Relaxed structures: Tl(0001) on LiNbO3(11−20) (lithium niobate structure)

The metal film is strained to fit the substrate, and the learned potential PET-MAD placed it. DFT then relaxed the substrate's upper half and the film's two nearest planes, with the rest of the film rigid.

The substrate's slab alone (24 Li, 24 Nb and 72 O atoms), relaxed in r2SCAN+rVV10:
120
Lattice="-8.0101 -5.4546 0 6.4648 -10.9092 0 0 0 31.4957" pbc="T T F"
O 1.832 -9.493 5.5
O -5.148 -4.038 5.5
O 2.347 -4.038 5.5
O -2.666 -11.269 5.589
O 4.829 -11.269 5.589
O -2.151 -5.815 5.589
O -0.867 -13.281 5.725
O -0.352 -7.826 5.725
O 0.164 -2.372 5.725
Li -1.407 -15.897 6.167
Li -4.532 -10.804 6.216
Li 2.962 -10.804 6.216
Li -0.892 -10.443 6.167
Li -4.017 -5.349 6.216
Li -0.377 -4.988 6.167
Nb 0.933 -13.493 6.416
Nb -6.047 -8.039 6.416
Nb 1.448 -8.038 6.416
O 2.875 -12.904 6.51
Nb -2.633 -12.815 6.497
O -4.104 -7.449 6.51
Nb -2.118 -7.36 6.497
O 3.391 -7.449 6.51
Nb -1.603 -1.905 6.497
O 0.64 -11.411 7.259
O -6.34 -5.956 7.259
O 1.155 -5.956 7.259
O -2.426 -14.783 7.388
O -1.911 -9.328 7.388
O -1.396 -3.874 7.388
O 0.531 -14.131 8.112
O -2.132 -12.114 8.132
O 1.046 -8.677 8.112
O -1.617 -6.659 8.132
O 1.561 -3.222 8.112
O -1.102 -1.205 8.132
O -4.396 -10.332 8.302
O 3.099 -10.332 8.302
O -3.88 -4.878 8.302
Nb 1.086 -10.655 8.887
Nb -2.607 -10.237 8.903
Nb 4.888 -10.237 8.903
Nb -5.894 -5.2 8.887
Nb 1.601 -5.2 8.887
Nb -2.092 -4.782 8.903
Li -1.196 -13.591 9.07
Li -0.681 -8.136 9.07
Li -0.166 -2.681 9.07
Li 2.353 -13.7 9.195
Li -4.627 -8.245 9.195
Li 2.868 -8.245 9.195
O -1.138 -15.763 9.646
O -0.623 -10.308 9.646
O -0.107 -4.854 9.646
O -2.762 -8.636 9.889
O 4.733 -8.636 9.889
O -2.247 -3.182 9.889
O 1.632 -12.07 9.973
O -5.348 -6.616 9.973
O 2.147 -6.616 9.973
O -3.058 -11.361 10.607
O 4.437 -11.361 10.607
O -5.629 -9.364 10.588
O 1.866 -9.364 10.588
O -2.543 -5.906 10.607
O -5.114 -3.909 10.588
O -0.854 -13.017 10.934
O -0.338 -7.563 10.934
O 0.177 -2.108 10.934
Li 2.599 -10.984 11.334
Li -4.381 -5.53 11.334
Li 3.114 -5.53 11.334
Li -0.902 -10.852 11.469
Li -7.882 -5.397 11.469
Li -0.387 -5.397 11.469
Nb -2.855 -12.951 11.612
Nb -2.34 -7.496 11.612
Nb -1.825 -2.042 11.612
Nb 0.855 -13.387 11.676
Nb -6.125 -7.933 11.676
Nb 1.37 -7.933 11.676
O 2.851 -13.062 12.232
O -4.129 -7.608 12.232
O 3.366 -7.608 12.232
O -2.385 -14.83 12.389
O 0.818 -11.396 12.44
O -1.87 -9.375 12.389
O -6.162 -5.942 12.44
O 1.333 -5.942 12.44
O -1.355 -3.921 12.389
O -2.186 -12.028 13.12
O -1.671 -6.573 13.12
O -1.156 -1.119 13.12
O 0.385 -14.126 13.31
O 0.9 -8.671 13.31
O 1.415 -3.216 13.31
O -4.343 -10.14 14.044
Nb -2.364 -10.063 14.03
O 3.152 -10.14 14.044
Nb 5.131 -10.064 14.03
O -3.828 -4.686 14.044
Nb -1.849 -4.609 14.03
Nb 1.203 -10.746 14.135
Nb -5.777 -5.292 14.135
Nb 1.718 -5.292 14.135
Li -4.236 -8.049 14.345
Li 3.259 -8.049 14.345
Li -3.721 -2.595 14.345
Li -1.145 -13.08 14.377
Li -0.629 -7.625 14.377
Li -0.114 -2.171 14.377
O -1.133 -16.066 14.804
O -0.618 -10.611 14.804
O -0.103 -5.156 14.804
O -2.87 -13.972 14.941
O -2.354 -8.517 14.941
O -1.839 -3.063 14.941
O 1.623 -12.188 15.057
O -5.357 -6.733 15.057
O 2.138 -6.733 15.057

The strained film alone (44 Tl atoms), relaxed in r2SCAN+rVV10:
44
Lattice="-8.0101 -5.4546 0 6.4648 -10.9092 0 0 0 31.4957" pbc="T T F"
Tl -0.311 -14.779 17.529
Tl -2.803 -12.3 17.53
Tl 0.698 -11.308 17.529
Tl 4.199 -10.316 17.529
Tl -5.294 -9.82 17.529
Tl -1.793 -8.829 17.529
Tl 1.707 -7.837 17.53
Tl -4.285 -6.349 17.529
Tl -0.784 -5.358 17.53
Tl -3.275 -2.878 17.529
Tl 0.225 -1.886 17.53
Tl -0.726 -12.733 20.143
Tl 2.774 -11.742 20.143
Tl 6.275 -10.75 20.143
Tl -3.218 -10.254 20.143
Tl 0.283 -9.262 20.143
Tl 3.783 -8.271 20.143
Tl -5.709 -7.775 20.143
Tl -2.209 -6.783 20.143
Tl 1.292 -5.791 20.143
Tl -4.7 -4.304 20.143
Tl -1.199 -3.312 20.143
Tl -0.298 -14.802 22.648
Tl -2.789 -12.323 22.648
Tl 0.711 -11.331 22.648
Tl 4.212 -10.34 22.648
Tl -5.281 -9.844 22.648
Tl -1.78 -8.852 22.648
Tl 1.72 -7.86 22.648
Tl -4.272 -6.373 22.648
Tl -0.771 -5.381 22.648
Tl -3.262 -2.901 22.648
Tl 0.238 -1.91 22.648
Tl -0.792 -12.819 25.407
Tl 2.708 -11.827 25.407
Tl 6.209 -10.835 25.407
Tl -3.283 -10.339 25.407
Tl 0.217 -9.348 25.407
Tl 3.718 -8.356 25.407
Tl -5.775 -7.86 25.407
Tl -2.274 -6.868 25.407
Tl 1.226 -5.877 25.407
Tl -4.766 -4.389 25.407
Tl -1.265 -3.397 25.407
